Relaxed structures from a DFT study of Si substituting for Al at the Σ5 (310)[001] symmetric tilt grain boundary in CsCl-type IrAl

They can include metastable forms and reference structures, such as a clean host or a free molecule. Learned potentials proposed many of the starting structures, and made any amorphous part.

A periodic cell (Al77Ir78Si), relaxed in r2SCAN with the first 24 atoms held:
156
Lattice="8.9808 0 0 0 9.4666 0 0 0 25.6128" pbc="T T T"
Al 1.497 4.186 0
Al 4.49 4.186 0
Al 7.484 4.186 0
Ir 0 9.082 0
Ir 2.994 9.082 0
Ir 5.987 9.082 0
Al 1.497 1.358 1.299
Al 4.49 1.358 1.299
Al 7.484 1.358 1.299
Ir 0 6.044 1.29
Ir 2.994 6.044 1.29
Ir 5.987 6.044 1.29
Al 1.497 7.976 1.957
Al 4.49 7.976 1.957
Al 7.484 7.976 1.957
Al 1.497 7.976 23.656
Al 4.49 7.976 23.656
Al 7.484 7.976 23.656
Al 1.497 1.358 24.313
Al 4.49 1.358 24.313
Al 7.484 1.358 24.313
Ir 0 6.044 24.323
Ir 2.994 6.044 24.323
Ir 5.987 6.044 24.323
Ir 0.002 3.263 2.091
Ir 2.995 3.263 2.091
Ir 5.989 3.264 2.092
Ir 0.001 0.398 3.084
Ir 2.994 0.398 3.084
Ir 5.987 0.398 3.083
Al 1.497 5.183 3.086
Al 4.49 5.183 3.086
Al 7.485 5.183 3.086
Al 1.498 2.367 3.996
Al 4.491 2.367 3.996
Al 7.485 2.367 3.996
Ir 0 7.097 4.053
Ir 2.994 7.097 4.053
Ir 5.987 7.097 4.05
Ir 0.001 4.252 4.996
Ir 2.994 4.252 4.996
Ir 5.988 4.253 4.996
Al 1.497 8.967 4.986
Al 4.492 8.966 4.984
Al 7.483 8.966 4.984
Ir 0.001 1.42 5.906
Ir 2.994 1.42 5.906
Ir 5.987 1.42 5.903
Al 1.497 6.169 5.917
Al 4.492 6.17 5.918
Al 7.483 6.169 5.918
Al 1.497 3.319 6.891
Al 4.493 3.32 6.89
Al 7.483 3.32 6.89
Ir 2.996 8.073 6.91
Ir 5.988 8.07 6.904
Ir 8.98 8.073 6.91
Al 1.497 0.526 7.824
Al 4.489 0.528 7.819
Al 7.487 0.528 7.819
Ir 2.996 5.236 7.82
Ir 5.988 5.238 7.817
Ir 8.98 5.236 7.819
Ir 0 2.392 8.76
Ir 2.995 2.392 8.76
Ir 5.988 2.393 8.758
Al 1.497 7.117 8.785
Al 4.487 7.12 8.814
Al 7.487 7.12 8.814
Al 1.497 4.323 9.723
Al 4.489 4.316 9.723
Al 7.487 4.316 9.723
Ir 5.988 9.095 9.71
Ir 0.019 9.086 9.755
Ir 2.976 9.086 9.755
Ir 5.986 6.224 10.714
Ir 0.036 6.287 10.748
Ir 2.954 6.288 10.749
Al 1.498 1.539 10.848
Al 4.493 1.514 10.858
Al 7.484 1.513 10.858
Ir 5.988 3.441 11.511
Ir -0.001 3.459 11.505
Ir 2.996 3.46 11.505
Al 4.531 8.129 11.511
Al 7.445 8.128 11.51
Si 1.498 8.159 11.465
Ir 0.027 0.338 12.763
Ir 2.976 0.341 12.764
Ir 5.991 0.389 12.814
Al 1.498 5.235 12.843
Al 4.497 5.26 12.821
Al 7.482 5.26 12.821
Ir -0.001 3.397 14.107
Ir 2.997 3.397 14.107
Ir 5.989 3.403 14.107
Al 1.499 8.057 14.06
Al 4.493 8.094 14.11
Al 7.485 8.094 14.11
Al 1.498 1.465 14.758
Al 4.489 1.471 14.768
Al 7.489 1.471 14.768
Ir 2.997 6.19 14.897
Ir 5.988 6.194 14.904
Ir 8.98 6.19 14.897
Al 1.498 4.271 15.893
Al 4.492 4.272 15.896
Al 7.485 4.272 15.896
Ir 0.009 9.056 15.879
Ir 2.988 9.056 15.879
Ir 5.989 9.06 15.892
Al 1.498 7.092 16.8
Al 4.49 7.094 16.806
Al 7.486 7.094 16.806
Ir 0.002 2.359 16.859
Ir 2.994 2.359 16.859
Ir 5.989 2.36 16.861
Al 1.498 0.494 17.79
Al 4.488 0.494 17.79
Al 7.489 0.494 17.79
Ir 0.002 5.211 17.8
Ir 2.995 5.211 17.8
Ir 5.989 5.211 17.803
Al 1.498 3.296 18.724
Al 4.491 3.296 18.724
Al 7.485 3.296 18.724
Ir 0.002 8.044 18.711
Ir 2.994 8.044 18.711
Ir 5.988 8.046 18.711
Ir 0.001 1.399 19.71
Ir 2.994 1.399 19.71
Ir 5.988 1.399 19.71
Al 1.497 6.148 19.697
Al 4.491 6.148 19.697
Al 7.485 6.148 19.697
Ir 0 4.235 20.619
Ir 2.994 4.235 20.619
Ir 5.987 4.235 20.62
Al 1.497 8.949 20.628
Al 4.491 8.949 20.628
Al 7.485 8.949 20.628
Al 1.497 2.354 21.616
Al 4.491 2.354 21.616
Al 7.484 2.354 21.616
Ir 0 7.083 21.563
Ir 2.994 7.083 21.563
Ir 5.987 7.083 21.563
Ir 0 0.388 22.53
Ir 2.994 0.388 22.53
Ir 5.987 0.388 22.531
Al 1.497 5.175 22.528
Al 4.491 5.174 22.528
Al 7.484 5.174 22.529
Ir 0.001 3.258 23.52
Ir 2.994 3.258 23.52
Ir 5.988 3.258 23.521

A periodic cell (Al77Ir78Si), relaxed in r2SCAN with the first 24 atoms held:
156
Lattice="8.9808 0 0 0 9.4666 0 0 0 25.6128" pbc="T T T"
Al 1.497 4.186 0
Al 4.49 4.186 0
Al 7.484 4.186 0
Ir 0 9.082 0
Ir 2.994 9.082 0
Ir 5.987 9.082 0
Al 1.497 1.358 1.299
Al 4.49 1.358 1.299
Al 7.484 1.358 1.299
Ir 0 6.044 1.29
Ir 2.994 6.044 1.29
Ir 5.987 6.044 1.29
Al 1.497 7.976 1.957
Al 4.49 7.976 1.957
Al 7.484 7.976 1.957
Al 1.497 7.976 23.656
Al 4.49 7.976 23.656
Al 7.484 7.976 23.656
Al 1.497 1.358 24.313
Al 4.49 1.358 24.313
Al 7.484 1.358 24.313
Ir 0 6.044 24.323
Ir 2.994 6.044 24.323
Ir 5.987 6.044 24.323
Ir 0.002 3.261 2.096
Ir 2.995 3.262 2.096
Ir 5.989 3.262 2.093
Ir 0 0.395 3.087
Ir 2.994 0.395 3.087
Ir 5.987 0.395 3.084
Al 1.497 5.18 3.085
Al 4.491 5.18 3.085
Al 7.484 5.18 3.085
Al 1.498 2.361 3.997
Al 4.493 2.362 3.998
Al 7.483 2.362 3.998
Ir 0 7.09 4.053
Ir 2.994 7.09 4.053
Ir 5.987 7.09 4.052
Ir 2.996 4.249 5.002
Ir 5.988 4.246 4.998
Ir 8.979 4.249 5.002
Al 1.497 8.958 4.984
Al 4.493 8.958 4.984
Al 7.482 8.958 4.984
Ir 2.996 1.409 5.91
Ir 5.987 1.411 5.908
Ir 8.979 1.41 5.91
Al 1.497 6.16 5.921
Al 4.487 6.16 5.92
Al 7.488 6.16 5.92
Al 1.497 3.3 6.864
Al 4.49 3.31 6.892
Al 7.486 3.31 6.892
Ir 2.996 8.055 6.904
Ir 5.988 8.058 6.904
Ir 8.98 8.055 6.904
Al 1.497 0.515 7.823
Al 4.49 0.515 7.826
Al 7.486 0.515 7.826
Ir 5.988 5.229 7.81
Ir 0.028 5.208 7.851
Ir 2.967 5.208 7.85
Ir 0.022 2.406 8.764
Ir 2.973 2.406 8.763
Ir 5.988 2.38 8.757
Al 1.497 7.144 8.801
Al 4.493 7.115 8.811
Al 7.482 7.115 8.811
Si 1.497 4.287 9.726
Al 4.52 4.301 9.72
Al 7.456 4.301 9.72
Ir 0 9.089 9.725
Ir 2.995 9.089 9.725
Ir 5.988 9.082 9.728
Ir 0.019 6.205 10.684
Ir 2.972 6.204 10.684
Ir 5.986 6.22 10.725
Al 1.498 1.46 10.887
Al 4.486 1.496 10.867
Al 7.491 1.496 10.867
Ir 5.988 3.423 11.512
Ir 0.035 3.455 11.463
Ir 2.96 3.455 11.463
Al 1.498 8.106 11.511
Al 4.485 8.115 11.509
Al 7.49 8.115 11.51
Ir 0.002 0.373 12.819
Ir 2.998 0.374 12.819
Ir 5.99 0.389 12.813
Al 1.499 5.284 12.838
Al 4.488 5.263 12.808
Al 7.491 5.263 12.808
Ir 0 3.418 14.082
Ir 2.996 3.418 14.082
Ir 5.988 3.422 14.102
Al 1.498 8.11 14.113
Al 4.495 8.11 14.111
Al 7.482 8.11 14.111
Al 1.498 1.49 14.761
Al 4.493 1.49 14.763
Al 7.485 1.49 14.763
Ir -0.001 6.209 14.896
Ir 2.996 6.209 14.896
Ir 5.988 6.208 14.899
Al 1.498 4.287 15.881
Al 4.488 4.289 15.888
Al 7.489 4.289 15.888
Ir 0.001 9.075 15.893
Ir 2.996 9.075 15.893
Ir 5.989 9.075 15.894
Al 1.498 7.106 16.803
Al 4.493 7.106 16.805
Al 7.484 7.106 16.805
Ir 0.001 2.378 16.851
Ir 2.995 2.378 16.851
Ir 5.988 2.378 16.857
Al 1.498 0.51 17.792
Al 4.492 0.511 17.793
Al 7.485 0.511 17.793
Ir 0.002 5.223 17.797
Ir 2.994 5.223 17.797
Ir 5.989 5.223 17.799
Al 1.498 3.31 18.72
Al 4.491 3.309 18.722
Al 7.485 3.309 18.722
Ir 0.001 8.057 18.71
Ir 2.994 8.057 18.71
Ir 5.988 8.057 18.711
Ir 0.001 1.411 19.708
Ir 2.994 1.411 19.707
Ir 5.988 1.41 19.71
Al 1.497 6.158 19.695
Al 4.491 6.158 19.695
Al 7.485 6.158 19.695
Ir 0 4.243 20.618
Ir 2.993 4.243 20.617
Ir 5.987 4.243 20.619
Al 1.497 8.957 20.627
Al 4.491 8.957 20.627
Al 7.484 8.957 20.627
Al 1.497 2.361 21.616
Al 4.491 2.361 21.616
Al 7.485 2.361 21.616
Ir 0 7.09 21.562
Ir 2.994 7.09 21.562
Ir 5.987 7.09 21.562
Ir 0 0.393 22.529
Ir 2.994 0.393 22.529
Ir 5.987 0.393 22.53
Al 1.497 5.179 22.527
Al 4.491 5.179 22.527
Al 7.484 5.179 22.527
Ir 0.001 3.261 23.521
Ir 2.994 3.261 23.521
Ir 5.988 3.261 23.521

A periodic cell (Al77Ir78Si), relaxed in r2SCAN with the first 24 atoms held:
156
Lattice="8.9808 0 0 0 9.4666 0 0 0 25.6128" pbc="T T T"
Al 1.497 4.186 0
Al 4.49 4.186 0
Al 7.484 4.186 0
Ir 0 9.082 0
Ir 2.994 9.082 0
Ir 5.987 9.082 0
Al 1.497 1.358 1.299
Al 4.49 1.358 1.299
Al 7.484 1.358 1.299
Ir 0 6.044 1.29
Ir 2.994 6.044 1.29
Ir 5.987 6.044 1.29
Al 1.497 7.976 1.957
Al 4.49 7.976 1.957
Al 7.484 7.976 1.957
Al 1.497 7.976 23.656
Al 4.49 7.976 23.656
Al 7.484 7.976 23.656
Al 1.497 1.358 24.313
Al 4.49 1.358 24.313
Al 7.484 1.358 24.313
Ir 0 6.044 24.323
Ir 2.994 6.044 24.323
Ir 5.987 6.044 24.323
Ir 0.001 3.26 2.092
Ir 2.995 3.26 2.092
Ir 5.988 3.26 2.09
Ir 0 0.391 3.083
Ir 2.994 0.391 3.083
Ir 5.987 0.391 3.082
Al 1.497 5.177 3.083
Al 4.491 5.177 3.083
Al 7.484 5.177 3.083
Al 1.497 2.357 3.993
Al 4.492 2.357 3.993
Al 7.483 2.357 3.993
Ir 0 7.086 4.053
Ir 2.994 7.086 4.053
Ir 5.987 7.086 4.05
Ir 0 4.239 4.992
Ir 2.994 4.239 4.992
Ir 5.987 4.238 4.991
Al 1.497 8.951 4.982
Al 4.492 8.952 4.984
Al 7.483 8.952 4.984
Ir 2.995 1.405 5.9
Ir 5.987 1.404 5.903
Ir 8.979 1.405 5.9
Al 1.497 6.152 5.915
Al 4.494 6.151 5.916
Al 7.481 6.151 5.916
Al 1.497 3.303 6.88
Al 4.488 3.302 6.885
Al 7.488 3.302 6.885
Ir 2.996 8.048 6.909
Ir 5.988 8.049 6.904
Ir 8.98 8.048 6.908
Al 1.497 0.492 7.791
Al 4.488 0.499 7.817
Al 7.487 0.5 7.817
Ir 0 5.213 7.812
Ir 2.995 5.213 7.812
Ir 5.988 5.211 7.813
Ir 5.988 2.369 8.747
Ir 0.019 2.357 8.756
Ir 2.975 2.357 8.756
Al 1.497 7.098 8.813
Al 4.487 7.095 8.812
Al 7.488 7.095 8.811
Al 1.497 4.304 9.707
Al 4.485 4.277 9.723
Al 7.49 4.277 9.723
Ir 0.026 9.09 9.732
Ir 2.969 9.091 9.732
Ir 5.988 9.055 9.71
Ir 2.995 6.186 10.723
Ir 5.986 6.199 10.71
Ir 8.977 6.187 10.723
Al 4.529 1.486 10.815
Al 7.448 1.486 10.814
Si 1.498 1.497 10.85
Ir 0.029 3.35 11.483
Ir 2.965 3.349 11.483
Ir 5.988 3.422 11.513
Al 1.498 8.073 11.519
Al 4.488 8.102 11.502
Al 7.489 8.102 11.503
Ir 0.026 0.446 12.677
Ir 2.976 0.444 12.679
Ir 5.991 0.391 12.755
Al 1.499 5.252 12.811
Al 4.483 5.263 12.813
Al 7.496 5.263 12.812
Ir 0.003 3.432 14.096
Ir 2.994 3.432 14.097
Ir 5.989 3.434 14.101
Al 1.498 8.173 14.109
Al 4.482 8.156 14.106
Al 7.495 8.156 14.107
Al 4.487 1.493 14.746
Al 7.491 1.493 14.746
Al 1.498 1.494 14.756
Ir 0.002 6.242 14.884
Ir 2.993 6.242 14.884
Ir 5.988 6.235 14.889
Al 1.498 4.312 15.885
Al 4.49 4.314 15.886
Al 7.487 4.314 15.886
Ir 0.002 9.092 15.912
Ir 2.994 9.092 15.912
Ir 5.989 9.092 15.898
Al 1.498 7.122 16.804
Al 4.491 7.122 16.802
Al 7.486 7.122 16.802
Ir 0.001 2.392 16.852
Ir 2.995 2.392 16.852
Ir 5.988 2.393 16.854
Al 1.498 0.523 17.802
Al 4.493 0.523 17.798
Al 7.484 0.523 17.799
Ir 0.002 5.236 17.798
Ir 2.995 5.236 17.798
Ir 5.989 5.237 17.799
Al 1.498 3.319 18.718
Al 4.492 3.319 18.718
Al 7.484 3.319 18.718
Ir 0.001 8.062 18.725
Ir 2.995 8.062 18.725
Ir 5.988 8.065 18.717
Ir 0 1.42 19.712
Ir 2.995 1.42 19.712
Ir 5.988 1.419 19.713
Al 1.497 6.165 19.698
Al 4.491 6.166 19.697
Al 7.485 6.166 19.697
Ir 0 4.25 20.619
Ir 2.994 4.25 20.618
Ir 5.987 4.25 20.619
Al 1.497 8.963 20.631
Al 4.491 8.963 20.63
Al 7.484 8.963 20.63
Al 1.497 2.367 21.617
Al 4.491 2.367 21.617
Al 7.485 2.367 21.617
Ir 0 7.094 21.57
Ir 2.994 7.094 21.569
Ir 5.987 7.094 21.566
Ir 0 0.397 22.531
Ir 2.994 0.397 22.531
Ir 5.987 0.396 22.532
Al 1.497 5.181 22.527
Al 4.491 5.181 22.526
Al 7.484 5.181 22.527
Ir 0.001 3.263 23.523
Ir 2.994 3.263 23.522
Ir 5.988 3.263 23.523

A periodic cell (Al77Ir78Si), relaxed in r2SCAN with the first 24 atoms held:
156
Lattice="8.9808 0 0 0 9.4666 0 0 0 25.6128" pbc="T T T"
Al 1.497 4.186 0
Al 4.49 4.186 0
Al 7.484 4.186 0
Ir 0 9.082 0
Ir 2.994 9.082 0
Ir 5.987 9.082 0
Al 1.497 1.358 1.299
Al 4.49 1.358 1.299
Al 7.484 1.358 1.299
Ir 0 6.044 1.29
Ir 2.994 6.044 1.29
Ir 5.987 6.044 1.29
Al 1.497 7.976 1.957
Al 4.49 7.976 1.957
Al 7.484 7.976 1.957
Al 1.497 7.976 23.656
Al 4.49 7.976 23.656
Al 7.484 7.976 23.656
Al 1.497 1.358 24.313
Al 4.49 1.358 24.313
Al 7.484 1.358 24.313
Ir 0 6.044 24.323
Ir 2.994 6.044 24.323
Ir 5.987 6.044 24.323
Ir 0.001 3.261 2.091
Ir 2.995 3.261 2.091
Ir 5.989 3.262 2.092
Ir 0.001 0.395 3.084
Ir 2.994 0.395 3.084
Ir 5.987 0.394 3.083
Al 1.497 5.179 3.085
Al 4.49 5.179 3.085
Al 7.485 5.179 3.085
Al 1.498 2.361 3.997
Al 4.491 2.361 3.996
Al 7.485 2.361 3.996
Ir 5.987 7.091 4.05
Ir 0 7.091 4.051
Ir 2.994 7.091 4.051
Ir 0 4.244 4.995
Ir 2.994 4.244 4.995
Ir 5.988 4.244 4.995
Al 1.497 8.957 4.987
Al 4.491 8.957 4.987
Al 7.484 8.957 4.987
Ir 0 1.411 5.906
Ir 2.994 1.411 5.906
Ir 5.988 1.41 5.903
Al 1.497 6.16 5.916
Al 4.492 6.161 5.916
Al 7.483 6.161 5.916
Al 1.498 3.307 6.889
Al 4.493 3.309 6.89
Al 7.483 3.309 6.89
Ir 0.001 8.055 6.906
Ir 2.994 8.055 6.906
Ir 5.988 8.055 6.906
Al 1.498 0.509 7.82
Al 4.494 0.508 7.819
Al 7.482 0.508 7.819
Ir -0.001 5.227 7.816
Ir 2.996 5.227 7.816
Ir 5.988 5.226 7.817
Ir 2.997 2.377 8.759
Ir 5.988 2.376 8.756
Ir 8.979 2.377 8.759
Al 1.497 7.105 8.821
Al 4.484 7.102 8.822
Al 7.492 7.102 8.822
Al 1.498 4.292 9.69
Al 4.491 4.297 9.722
Al 7.485 4.297 9.722
Ir -0.001 9.072 9.72
Ir 2.996 9.071 9.72
Ir 5.988 9.071 9.722
Ir 5.987 6.208 10.721
Al 1.498 1.487 10.849
Ir 0.026 6.206 10.769
Ir 2.966 6.205 10.77
Al 4.49 1.487 10.855
Al 7.487 1.488 10.855
Ir 0.018 3.438 11.5
Ir 2.978 3.438 11.499
Ir 5.988 3.416 11.506
Al 1.498 8.139 11.505
Al 4.493 8.113 11.508
Al 7.484 8.113 11.508
Ir 0.005 0.381 12.803
Ir 2.995 0.381 12.804
Ir 5.991 0.386 12.804
Si 1.502 5.124 12.806
Al 4.517 5.258 12.808
Al 7.462 5.258 12.808
Ir 0.019 3.448 14.115
Ir 2.977 3.446 14.116
Ir 5.988 3.423 14.109
Al 1.497 8.145 14.111
Al 4.493 8.118 14.107
Al 7.484 8.118 14.107
Al 1.498 1.492 14.76
Al 4.49 1.492 14.754
Al 7.488 1.493 14.754
Ir 0.025 6.214 14.848
Ir 2.967 6.213 14.846
Ir 5.987 6.215 14.894
Al 1.498 4.299 15.926
Al 4.491 4.303 15.894
Al 7.485 4.303 15.894
Ir -0.001 9.079 15.895
Ir 2.996 9.079 15.894
Ir 5.988 9.078 15.892
Al 1.497 7.11 16.793
Al 4.484 7.107 16.792
Al 7.492 7.107 16.792
Ir 2.997 2.382 16.854
Ir 5.988 2.382 16.857
Ir 8.979 2.383 16.854
Al 1.498 0.514 17.794
Al 4.494 0.513 17.794
Al 7.482 0.513 17.794
Ir 0 5.232 17.799
Ir 2.996 5.232 17.799
Ir 5.988 5.231 17.798
Al 1.497 3.311 18.725
Al 4.493 3.313 18.723
Al 7.483 3.313 18.723
Ir 0.001 8.059 18.708
Ir 2.994 8.059 18.708
Ir 5.988 8.059 18.708
Ir 0 1.413 19.707
Ir 2.994 1.413 19.707
Ir 5.988 1.413 19.711
Al 1.497 6.163 19.698
Al 4.492 6.163 19.697
Al 7.483 6.163 19.697
Ir 0 4.246 20.618
Ir 2.994 4.246 20.618
Ir 5.987 4.246 20.619
Al 1.497 8.959 20.625
Al 4.491 8.959 20.626
Al 7.484 8.959 20.626
Al 1.497 2.362 21.616
Al 4.49 2.362 21.617
Al 7.485 2.362 21.617
Ir 0 7.092 21.563
Ir 2.994 7.092 21.563
Ir 5.987 7.092 21.563
Ir 0 0.395 22.528
Ir 2.994 0.395 22.528
Ir 5.987 0.394 22.53
Al 1.497 5.18 22.528
Al 4.49 5.18 22.528
Al 7.485 5.18 22.528
Ir 0.001 3.261 23.521
Ir 2.994 3.261 23.521
Ir 5.988 3.261 23.521

A slab (Al77Ir78Si), relaxed in r2SCAN with the first 24 atoms held:
156
Lattice="8.9808 0 0 0 9.4666 0 0 0 38.58" pbc="T T F"
Al 1.499 7.913 16.852
Al 4.492 7.913 16.852
Al 7.486 7.913 16.852
Al 1.499 1.309 17.515
Al 4.492 1.309 17.515
Al 7.486 1.309 17.515
Ir 0.002 5.98 17.542
Ir 2.995 5.98 17.542
Ir 5.989 5.98 17.542
Al 1.499 4.112 18.808
Al 4.492 4.112 18.808
Al 7.486 4.112 18.808
Ir 0.002 9.014 18.815
Ir 2.995 9.014 18.815
Ir 5.989 9.014 18.815
Al 1.499 1.297 20.113
Al 4.492 1.297 20.113
Al 7.486 1.297 20.113
Ir 0.002 5.979 20.097
Ir 2.995 5.979 20.097
Ir 5.989 5.979 20.097
Al 1.499 7.908 20.777
Al 4.492 7.908 20.777
Al 7.486 7.908 20.777
Al 4.523 5.066 6.492
Al 7.459 5.067 6.492
Si 1.5 5.035 6.62
Ir 5.993 3.233 7.344
Ir 0.028 3.27 7.341
Ir 2.976 3.27 7.341
Al 1.5 1.288 8.02
Al 4.488 1.291 8.028
Al 7.494 1.29 8.028
Ir 0.02 6.138 8.168
Ir 2.979 6.138 8.168
Ir 5.99 6.15 8.193
Al 4.496 4.26 9.111
Al 7.485 4.261 9.112
Ir 0.004 8.996 9.113
Ir 2.993 8.996 9.113
Ir 5.989 9.001 9.111
Al 1.5 4.251 9.154
Al 1.499 7.118 9.977
Al 4.492 7.12 9.976
Al 7.488 7.12 9.976
Ir 0 2.335 10.09
Ir 2.999 2.335 10.09
Ir 5.991 2.338 10.095
Al 1.499 0.414 10.93
Al 4.495 0.412 10.93
Al 7.485 0.412 10.93
Ir -0.001 5.194 11.025
Ir 3 5.194 11.025
Ir 5.99 5.19 11.027
Al 1.499 3.263 11.93
Al 4.493 3.263 11.928
Al 7.486 3.264 11.928
Ir 0.002 7.989 11.965
Ir 2.996 7.99 11.965
Ir 5.989 7.989 11.964
Ir 0.002 1.347 12.903
Ir 2.996 1.347 12.903
Ir 5.989 1.347 12.905
Al 1.499 6.109 12.907
Al 4.495 6.11 12.908
Al 7.484 6.109 12.908
Ir 0.002 4.191 13.831
Ir 2.996 4.191 13.83
Ir 5.989 4.191 13.832
Al 1.499 8.908 13.831
Al 4.493 8.907 13.831
Al 7.486 8.907 13.831
Al 1.499 2.3 14.8
Al 4.492 2.3 14.8
Al 7.486 2.3 14.8
Ir 0.002 7.036 14.796
Ir 2.995 7.036 14.796
Ir 5.989 7.037 14.797
Ir 0.002 0.339 15.742
Ir 2.995 0.339 15.742
Ir 5.989 0.339 15.743
Al 1.499 5.124 15.733
Al 4.492 5.124 15.734
Al 7.486 5.124 15.734
Ir 0.003 3.208 16.715
Ir 2.996 3.208 16.715
Ir 5.99 3.208 16.714
Ir 0.002 3.203 20.904
Ir 2.995 3.203 20.904
Ir 5.989 3.203 20.903
Ir 0.002 0.331 21.889
Ir 2.996 0.331 21.89
Ir 5.989 0.331 21.89
Al 1.499 5.12 21.896
Al 4.492 5.12 21.896
Al 7.486 5.12 21.896
Al 1.499 2.296 22.81
Al 4.493 2.296 22.81
Al 7.486 2.296 22.81
Ir 0.002 7.029 22.853
Ir 2.996 7.029 22.853
Ir 5.989 7.029 22.853
Ir 0.002 4.182 23.789
Ir 2.996 4.182 23.789
Ir 5.989 4.182 23.789
Al 1.499 8.889 23.808
Al 4.493 8.889 23.808
Al 7.486 8.889 23.808
Ir 0.003 1.345 24.708
Ir 2.996 1.345 24.708
Ir 5.99 1.345 24.708
Al 1.499 6.097 24.734
Al 4.493 6.097 24.734
Al 7.487 6.097 24.734
Al 1.5 3.26 25.683
Al 4.493 3.26 25.683
Al 7.487 3.26 25.683
Ir 0.003 7.981 25.702
Ir 2.996 7.981 25.702
Ir 5.99 7.981 25.702
Ir 0.003 5.149 26.605
Ir 2.997 5.149 26.605
Ir 5.99 5.15 26.605
Al 1.5 0.421 26.65
Al 4.494 0.421 26.65
Al 7.487 0.421 26.65
Ir 0.003 2.338 27.536
Ir 2.997 2.338 27.536
Ir 5.991 2.338 27.536
Al 1.5 7.038 27.66
Al 4.494 7.038 27.66
Al 7.487 7.038 27.66
Ir 0.004 8.965 28.494
Ir 2.997 8.965 28.494
Ir 5.991 8.965 28.494
Al 1.5 4.284 28.591
Al 4.494 4.284 28.591
Al 7.487 4.284 28.591
Al 1.5 1.414 29.47
Al 4.494 1.414 29.47
Al 7.488 1.414 29.47
Ir 0.003 6.161 29.474
Ir 2.996 6.161 29.474
Ir 5.99 6.161 29.474
Ir 0.004 3.304 30.367
Ir 2.997 3.304 30.367
Ir 5.991 3.304 30.367
Al 1.5 7.921 30.558
Al 4.494 7.921 30.558
Al 7.488 7.921 30.558
Ir 0.005 0.406 31.243
Ir 2.998 0.406 31.243
Ir 5.992 0.406 31.243
Al 1.501 2.235 32.082
Al 4.494 2.235 32.082
Al 7.488 2.235 32.082
